Relaxed point defects in Co4Pt (I4/m)

Each is one defect in a periodic cell, named by the atoms that it adds and removes. Nearby atoms may have rearranged, and its site needn't be the most stable one. Unless it was free, the lattice is the bulk crystal's, which may come from another functional.

One interstitial H atom (Co32HPt8, net moment 64.4 μB), relaxed in r2SCAN with the lattice free:
41
Lattice="-5.7402 -5.7568 0 5.739 0.0012 -7.2245 22.9558 0.0048 -14.4489" pbc="T T T"
Co 22.396 -3.995 -19.871
Co 20.622 -4.662 -18.07
Co 21.837 -2.339 -18.066
Co 18.969 -5.233 -16.259
Co 16.721 -3.971 -16.259
Pt 20.068 -2.909 -16.259
Co 21.196 -0.628 -16.259
Co 19.523 -1.126 -14.456
Co 14.87 -4.671 -14.411
Co 18.308 -3.447 -14.446
Co 16.114 -2.339 -14.443
Pt 17.205 -0.011 -14.445
Co 13.232 -5.215 -12.643
Co 10.918 -3.998 -12.647
Pt 14.335 -2.888 -12.649
Co 17.753 -1.787 -12.646
Co 15.438 -0.57 -12.647
Co 9.131 -4.672 -10.882
Co 10.375 -2.34 -10.85
Co 12.569 -3.448 -10.847
Co 13.784 -1.127 -10.837
Pt 17.207 -0.017 -10.846
Co 7.469 -5.241 -9.034
H 9.182 -4.709 -9.034
Co 5.198 -3.996 -9.034
Pt 8.596 -2.853 -9.034
Co 12.006 -1.778 -9.034
Co 9.705 -0.547 -9.034
Co 3.406 -4.665 -7.223
Co 6.825 -3.44 -7.224
Co 4.62 -2.343 -7.227
Co 8.052 -1.112 -7.222
Pt 5.729 -0.019 -7.223
Co 1.754 -5.217 -5.426
Pt 2.857 -2.891 -5.419
Co 6.275 -1.789 -5.423
Co 3.96 -0.572 -5.421
Co 1.086 -3.441 -3.62
Co 2.314 -1.113 -3.622
Pt 5.727 -0.014 -3.624
Co 0.525 -1.786 -1.81
